Relaxed structures from a DFT study of Si substituting for Al at the Σ5 (310)[001] symmetric tilt grain boundary in CsCl-type NiAl

They can include metastable forms and reference structures, such as a clean host or a free molecule. Learned potentials proposed many of the starting structures, and made any amorphous part.

A slab (Al83Ni84Si, net moment 1.6 μB), relaxed in r2SCAN with the first 24 atoms held:
168
Lattice="8.5913 0 0 0 9.056 0 0 0 38.56" pbc="T T F"
Al 1.433 8.987 15.665
Al 4.297 8.987 15.665
Al 7.16 8.987 15.665
Al 1.433 2.622 16.239
Al 4.297 2.622 16.239
Al 7.16 2.622 16.239
Ni 0.001 7.125 16.329
Ni 2.865 7.125 16.329
Ni 5.728 7.125 16.329
Ni 0.001 0.925 17.533
Ni 2.865 0.925 17.533
Ni 5.728 0.925 17.533
Al 1.433 5.325 17.505
Al 4.297 5.325 17.505
Al 7.16 5.325 17.505
Ni 0.001 7.131 18.692
Ni 2.865 7.131 18.692
Ni 5.728 7.131 18.692
Al 1.433 2.632 18.786
Al 4.297 2.632 18.786
Al 7.16 2.632 18.786
Al 1.433 8.985 19.389
Al 4.297 8.985 19.389
Al 7.16 8.985 19.389
Al 1.434 8.809 6.507
Al 4.28 8.787 6.519
Al 7.18 8.787 6.519
Ni 0.091 4.577 6.738
Ni 2.776 4.577 6.738
Ni 5.729 4.552 6.651
Al 1.434 2.659 7.25
Al 4.283 2.722 7.263
Al 7.176 2.722 7.263
Ni 0.051 7.087 7.446
Ni 2.816 7.087 7.446
Ni 5.73 7.127 7.409
Ni 2.87 0.856 8.134
Ni 5.729 0.868 8.12
Ni 8.589 0.856 8.135
Al 4.316 5.367 8.343
Al 7.142 5.367 8.343
Si 1.434 5.382 8.376
Ni 5.729 3.502 9.213
Ni 0.045 3.556 9.214
Ni 2.824 3.556 9.214
Al 1.434 8.098 9.19
Al 4.298 8.071 9.177
Al 7.162 8.071 9.177
Al 1.434 1.697 10.023
Al 4.292 1.699 10.014
Al 7.167 1.699 10.014
Ni 0.042 6.256 10.113
Ni 2.825 6.256 10.113
Ni 5.729 6.279 10.153
Al 1.434 4.433 11.018
Al 4.298 4.437 10.99
Al 7.161 4.437 10.989
Ni -0.001 8.96 10.999
Ni 2.868 8.96 11
Ni 5.729 8.956 10.997
Ni 0 2.603 11.844
Ni 2.867 2.603 11.844
Ni 5.729 2.597 11.841
Al 1.433 7.181 11.938
Al 4.291 7.175 11.928
Al 7.168 7.175 11.928
Al 1.433 0.807 12.779
Al 4.298 0.805 12.777
Al 7.16 0.805 12.777
Ni 0.001 5.356 12.799
Ni 2.866 5.356 12.799
Ni 5.729 5.359 12.794
Al 1.434 3.538 13.671
Al 4.299 3.54 13.664
Al 7.16 3.54 13.664
Ni 0 8.095 13.774
Ni 2.867 8.095 13.774
Ni 5.729 8.094 13.775
Ni 0 1.692 14.534
Ni 2.866 1.692 14.534
Ni 5.729 1.692 14.533
Al 1.433 6.258 14.606
Al 4.297 6.259 14.604
Al 7.16 6.259 14.604
Ni 0 4.486 15.508
Ni 2.866 4.486 15.508
Ni 5.729 4.487 15.503
Ni 0.002 4.506 19.499
Ni 2.865 4.506 19.499
Ni 5.729 4.506 19.499
Al 1.433 6.27 20.427
Al 4.297 6.27 20.427
Al 7.161 6.27 20.427
Ni 0.001 1.698 20.487
Ni 2.865 1.698 20.487
Ni 5.729 1.698 20.488
Al 1.434 3.563 21.346
Al 4.297 3.563 21.346
Al 7.161 3.563 21.346
Ni 0.002 8.091 21.275
Ni 2.865 8.091 21.275
Ni 5.729 8.09 21.275
Ni 0.002 5.371 22.235
Ni 2.866 5.371 22.235
Ni 5.73 5.371 22.235
Al 1.433 0.814 22.254
Al 4.297 0.814 22.254
Al 7.161 0.814 22.254
Ni 0.003 2.644 23.149
Ni 2.866 2.644 23.149
Ni 5.73 2.644 23.149
Al 1.434 7.18 23.131
Al 4.298 7.18 23.131
Al 7.162 7.18 23.131
Al 1.434 4.463 24.049
Al 4.298 4.463 24.048
Al 7.162 4.463 24.048
Ni 0.003 8.975 24.059
Ni 2.866 8.975 24.059
Ni 5.73 8.975 24.059
Al 1.435 1.743 24.945
Al 4.299 1.743 24.945
Al 7.162 1.743 24.945
Ni 0.003 6.265 24.961
Ni 2.867 6.265 24.961
Ni 5.73 6.265 24.961
Ni 0.003 3.556 25.851
Ni 2.867 3.556 25.851
Ni 5.731 3.556 25.851
Al 1.435 8.072 25.861
Al 4.299 8.072 25.861
Al 7.163 8.072 25.861
Ni 0.003 0.859 26.746
Ni 2.867 0.859 26.746
Ni 5.731 0.859 26.746
Al 1.435 5.347 26.796
Al 4.299 5.347 26.796
Al 7.163 5.347 26.796
Al 1.436 2.677 27.666
Al 4.3 2.677 27.666
Al 7.163 2.677 27.666
Ni 0.004 7.143 27.661
Ni 2.868 7.143 27.661
Ni 5.731 7.143 27.661
Al 1.436 8.982 28.52
Al 4.3 8.982 28.52
Al 7.163 8.982 28.52
Ni 0.004 4.466 28.676
Ni 2.868 4.466 28.676
Ni 5.731 4.466 28.676
Ni 0.004 1.724 29.398
Ni 2.867 1.724 29.398
Ni 5.731 1.724 29.398
Al 1.436 6.288 29.569
Al 4.3 6.288 29.569
Al 7.163 6.288 29.569
Ni 0.004 8.128 30.229
Ni 2.868 8.128 30.229
Ni 5.731 8.128 30.229
Al 1.436 3.506 30.442
Al 4.3 3.506 30.442
Al 7.163 3.506 30.442
Al 1.436 0.706 31.291
Al 4.3 0.707 31.291
Al 7.164 0.706 31.291
Ni 0.004 2.457 32.029
Ni 2.868 2.457 32.029
Ni 5.732 2.457 32.029

A slab (Al83Ni84Si, net moment 1.4 μB), relaxed in r2SCAN with the first 24 atoms held:
168
Lattice="8.5913 0 0 0 9.056 0 0 0 38.56" pbc="T T F"
Al 1.433 8.987 15.665
Al 4.297 8.987 15.665
Al 7.16 8.987 15.665
Al 1.433 2.622 16.239
Al 4.297 2.622 16.239
Al 7.16 2.622 16.239
Ni 0.001 7.125 16.329
Ni 2.865 7.125 16.329
Ni 5.728 7.125 16.329
Ni 0.001 0.925 17.533
Ni 2.865 0.925 17.533
Ni 5.728 0.925 17.533
Al 1.433 5.325 17.505
Al 4.297 5.325 17.505
Al 7.16 5.325 17.505
Ni 0.001 7.131 18.692
Ni 2.865 7.131 18.692
Ni 5.728 7.131 18.692
Al 1.433 2.632 18.786
Al 4.297 2.632 18.786
Al 7.16 2.632 18.786
Al 1.433 8.985 19.389
Al 4.297 8.985 19.389
Al 7.16 8.985 19.389
Al 1.434 8.825 6.5
Al 4.298 8.825 6.5
Al 7.162 8.825 6.5
Ni 0.001 4.575 6.643
Ni 2.865 4.575 6.643
Ni 5.729 4.575 6.643
Al 1.434 2.725 7.248
Al 4.297 2.725 7.248
Al 7.161 2.725 7.248
Ni 0.002 7.136 7.399
Ni 2.866 7.136 7.399
Ni 5.73 7.136 7.399
Ni 0.002 0.877 8.125
Ni 2.866 0.877 8.125
Ni 5.73 0.877 8.125
Al 1.434 5.374 8.339
Al 4.297 5.374 8.339
Al 7.161 5.374 8.339
Ni 0.002 3.506 9.209
Ni 2.866 3.506 9.209
Ni 5.729 3.506 9.209
Al 1.434 8.079 9.167
Al 4.298 8.079 9.167
Al 7.162 8.079 9.167
Al 1.434 1.692 10.019
Al 4.298 1.692 10.019
Al 7.162 1.692 10.019
Ni 0.002 6.283 10.15
Ni 2.865 6.283 10.15
Ni 5.729 6.283 10.15
Al 1.434 4.437 10.986
Al 4.298 4.437 10.986
Al 7.161 4.437 10.986
Ni 0.002 8.957 10.995
Ni 2.866 8.957 10.995
Ni 5.729 8.957 10.995
Ni 0.002 2.599 11.845
Ni 2.866 2.599 11.844
Ni 5.73 2.599 11.844
Al 1.433 7.179 11.937
Al 4.297 7.179 11.937
Al 7.161 7.179 11.937
Al 1.433 0.805 12.777
Al 4.297 0.805 12.777
Al 7.161 0.805 12.777
Ni 0.002 5.354 12.795
Ni 2.865 5.354 12.795
Ni 5.729 5.354 12.795
Al 1.434 3.539 13.663
Al 4.297 3.539 13.663
Al 7.161 3.539 13.663
Ni 0.002 8.096 13.777
Ni 2.866 8.096 13.777
Ni 5.729 8.096 13.777
Ni 0.001 1.692 14.533
Ni 2.865 1.693 14.533
Ni 5.729 1.693 14.532
Al 1.433 6.258 14.605
Al 4.297 6.258 14.604
Al 7.161 6.258 14.605
Ni 0.001 4.486 15.504
Ni 2.865 4.486 15.504
Ni 5.729 4.486 15.504
Ni 0.002 4.507 19.498
Ni 2.865 4.507 19.498
Ni 5.729 4.507 19.498
Al 1.433 6.271 20.427
Al 4.297 6.271 20.427
Al 7.161 6.271 20.426
Ni 0.001 1.698 20.489
Ni 2.865 1.698 20.489
Ni 5.728 1.698 20.488
Al 1.434 3.563 21.345
Al 4.297 3.563 21.344
Al 7.161 3.563 21.344
Ni 0.002 8.091 21.276
Ni 2.865 8.091 21.276
Ni 5.729 8.09 21.276
Ni 0.001 5.373 22.233
Ni 2.867 5.373 22.233
Ni 5.73 5.372 22.231
Al 1.433 0.813 22.255
Al 4.297 0.814 22.256
Al 7.161 0.814 22.256
Ni 0.001 2.645 23.148
Ni 2.868 2.645 23.148
Ni 5.73 2.646 23.148
Al 1.434 7.181 23.132
Al 4.298 7.18 23.132
Al 7.161 7.18 23.132
Al 1.434 4.467 24.044
Al 4.301 4.467 24.047
Al 7.16 4.467 24.047
Ni 0.002 8.974 24.064
Ni 2.868 8.974 24.064
Ni 5.73 8.973 24.061
Al 1.435 1.742 24.939
Al 4.301 1.745 24.945
Al 7.16 1.745 24.946
Ni 0.001 6.266 24.965
Ni 2.869 6.266 24.964
Ni 5.73 6.267 24.965
Ni 0.001 3.561 25.84
Ni 2.869 3.56 25.839
Ni 5.731 3.566 25.857
Al 1.435 8.07 25.865
Al 4.299 8.071 25.867
Al 7.162 8.071 25.867
Ni 0.002 0.859 26.744
Ni 2.868 0.859 26.744
Ni 5.73 0.857 26.747
Al 4.293 5.35 26.804
Al 7.169 5.35 26.804
Al 1.435 5.351 26.795
Al 1.436 2.675 27.629
Al 4.298 2.683 27.662
Al 7.165 2.683 27.662
Ni 0.006 7.142 27.669
Ni 2.866 7.143 27.669
Ni 5.731 7.147 27.673
Al 1.436 8.977 28.52
Al 4.298 8.993 28.526
Al 7.164 8.993 28.526
Ni 0.048 4.459 28.713
Ni 2.825 4.459 28.714
Ni 5.732 4.477 28.668
Ni 0.036 1.748 29.379
Ni 2.835 1.748 29.38
Ni 5.731 1.738 29.395
Al 1.436 6.295 29.599
Al 4.305 6.298 29.575
Al 7.158 6.298 29.575
Ni 2.876 8.132 30.234
Ni 8.588 8.132 30.234
Si 1.435 3.442 30.337
Ni 5.731 8.162 30.251
Al 4.305 3.521 30.426
Al 7.159 3.521 30.425
Al 1.436 0.668 31.308
Al 4.269 0.761 31.288
Al 7.195 0.76 31.288
Ni 0.108 2.538 31.94
Ni 2.764 2.538 31.94
Ni 5.732 2.49 32.012

A slab (Al83Ni84Si, net moment 1.6 μB), relaxed in r2SCAN with the first 24 atoms held:
168
Lattice="8.5913 0 0 0 9.056 0 0 0 38.56" pbc="T T F"
Al 1.433 8.987 15.665
Al 4.297 8.987 15.665
Al 7.16 8.987 15.665
Al 1.433 2.622 16.239
Al 4.297 2.622 16.239
Al 7.16 2.622 16.239
Ni 0.001 7.125 16.329
Ni 2.865 7.125 16.329
Ni 5.728 7.125 16.329
Ni 0.001 0.925 17.533
Ni 2.865 0.925 17.533
Ni 5.728 0.925 17.533
Al 1.433 5.325 17.505
Al 4.297 5.325 17.505
Al 7.16 5.325 17.505
Ni 0.001 7.131 18.692
Ni 2.865 7.131 18.692
Ni 5.728 7.131 18.692
Al 1.433 2.632 18.786
Al 4.297 2.632 18.786
Al 7.16 2.632 18.786
Al 1.433 8.985 19.389
Al 4.297 8.985 19.389
Al 7.16 8.985 19.389
Al 4.292 8.839 6.514
Al 7.167 8.837 6.514
Ni 0.01 4.568 6.645
Ni 2.857 4.569 6.645
Ni 5.73 4.567 6.647
Si 1.435 8.8 6.61
Al 1.434 2.724 7.242
Al 4.29 2.723 7.255
Al 7.169 2.723 7.255
Ni 5.729 7.145 7.385
Ni 0.033 7.156 7.377
Ni 2.836 7.156 7.377
Ni 0.034 0.863 8.111
Ni 2.834 0.863 8.112
Ni 5.73 0.878 8.127
Al 1.434 5.37 8.348
Al 4.291 5.382 8.331
Al 7.168 5.382 8.331
Ni 0.005 3.506 9.214
Ni 2.864 3.506 9.214
Ni 5.73 3.507 9.198
Al 1.434 8.069 9.19
Al 4.295 8.072 9.166
Al 7.165 8.072 9.166
Al 1.434 1.692 10.031
Al 4.294 1.69 10.015
Al 7.166 1.69 10.015
Ni 5.729 6.28 10.14
Ni 0 6.275 10.164
Ni 2.867 6.275 10.164
Al 1.434 4.432 10.992
Al 4.301 4.434 10.984
Al 7.159 4.434 10.984
Ni 2.87 8.951 11.001
Ni 5.73 8.959 10.991
Ni 8.588 8.951 11.001
Ni 2.871 2.598 11.848
Ni 5.729 2.596 11.839
Ni 8.588 2.598 11.848
Al 1.434 7.176 11.943
Al 4.304 7.177 11.938
Al 7.154 7.177 11.938
Al 1.433 0.806 12.779
Al 4.299 0.804 12.777
Al 7.159 0.804 12.778
Ni 2.868 5.353 12.797
Ni 5.729 5.35 12.797
Ni 8.59 5.353 12.797
Al 1.434 3.537 13.664
Al 4.298 3.538 13.664
Al 7.16 3.538 13.664
Ni 0.001 8.095 13.774
Ni 2.867 8.095 13.773
Ni 5.729 8.096 13.781
Ni 0 1.692 14.534
Ni 2.867 1.692 14.534
Ni 5.729 1.692 14.533
Al 1.433 6.257 14.606
Al 4.298 6.257 14.605
Al 7.16 6.257 14.606
Ni 0.002 4.486 15.502
Ni 2.865 4.486 15.502
Ni 5.729 4.484 15.505
Ni 0.002 4.507 19.498
Ni 2.866 4.507 19.498
Ni 5.729 4.507 19.5
Al 1.433 6.27 20.427
Al 4.297 6.27 20.428
Al 7.161 6.27 20.427
Ni 0.001 1.698 20.487
Ni 2.865 1.698 20.487
Ni 5.729 1.699 20.488
Al 1.434 3.563 21.345
Al 4.297 3.563 21.346
Al 7.161 3.563 21.346
Ni 0.002 8.09 21.275
Ni 2.865 8.09 21.275
Ni 5.729 8.091 21.274
Ni 0.002 5.371 22.235
Ni 2.866 5.371 22.235
Ni 5.73 5.371 22.235
Al 1.433 0.814 22.254
Al 4.297 0.814 22.254
Al 7.161 0.814 22.254
Ni 0.003 2.644 23.149
Ni 2.866 2.644 23.149
Ni 5.73 2.644 23.148
Al 1.434 7.18 23.131
Al 4.298 7.18 23.131
Al 7.162 7.18 23.13
Al 1.434 4.463 24.048
Al 4.298 4.463 24.048
Al 7.162 4.463 24.048
Ni 0.003 8.975 24.059
Ni 2.866 8.975 24.059
Ni 5.73 8.975 24.059
Al 1.435 1.743 24.945
Al 4.299 1.743 24.945
Al 7.162 1.743 24.945
Ni 0.003 6.265 24.961
Ni 2.867 6.265 24.961
Ni 5.73 6.265 24.961
Ni 0.003 3.556 25.851
Ni 2.867 3.556 25.851
Ni 5.731 3.556 25.851
Al 1.435 8.072 25.861
Al 4.299 8.072 25.861
Al 7.163 8.072 25.861
Ni 0.003 0.859 26.746
Ni 2.867 0.859 26.746
Ni 5.731 0.859 26.746
Al 1.435 5.347 26.796
Al 4.299 5.347 26.796
Al 7.163 5.347 26.796
Al 1.436 2.677 27.666
Al 4.3 2.677 27.666
Al 7.163 2.677 27.666
Ni 0.004 7.143 27.661
Ni 2.868 7.143 27.661
Ni 5.731 7.143 27.661
Al 1.436 8.982 28.52
Al 4.3 8.982 28.52
Al 7.163 8.982 28.52
Ni 0.004 4.466 28.675
Ni 2.868 4.466 28.675
Ni 5.732 4.466 28.676
Ni 0.004 1.724 29.398
Ni 2.868 1.724 29.398
Ni 5.731 1.724 29.398
Al 1.436 6.288 29.569
Al 4.3 6.288 29.569
Al 7.163 6.288 29.569
Ni 0.004 8.128 30.229
Ni 2.868 8.128 30.229
Ni 5.731 8.128 30.229
Al 1.436 3.506 30.442
Al 4.3 3.506 30.442
Al 7.163 3.506 30.442
Al 1.436 0.706 31.291
Al 4.3 0.706 31.291
Al 7.164 0.706 31.291
Ni 0.004 2.457 32.028
Ni 2.868 2.457 32.028
Ni 5.732 2.457 32.028
